Relaxed structures: Ta2BSe2

In Ta2BSe2, every B atom was replaced by Al or Ga. Each began in the structure of Ta2BSe2, and the atoms and the lattice relaxed within its symmetry.

Ta2BSe2 (R-3m), relaxed in rev-vdW-DF2 (VASP):
{"group": "R-3m", "cell": {"a": 3.373, "c": 27.01}, "sites": [["B", "3a", 0, 0, 0], ["Se", "6c", 0, 0, 0.2233], ["Ta", "6c", 0, 0, 0.3788]]}

Ta2AlSe2 (R-3m), unstable to distortion according to a learned potential, relaxed in rev-vdW-DF2 (VASP):
{"group": "R-3m", "cell": {"a": 3.244, "c": 32.428}, "sites": [["Al", "3a", 0, 0, 0], ["Se", "6c", 0, 0, 0.2135], ["Ta", "6c", 0, 0, 0.3997]]}

Ta2GaSe2 (R-3m), relaxed in rev-vdW-DF2 (VASP):
{"group": "R-3m", "cell": {"a": 3.264, "c": 31.866}, "sites": [["Ga", "3a", 0, 0, 0], ["Se", "6c", 0, 0, 0.2147], ["Ta", "6c", 0, 0, 0.3977]]}
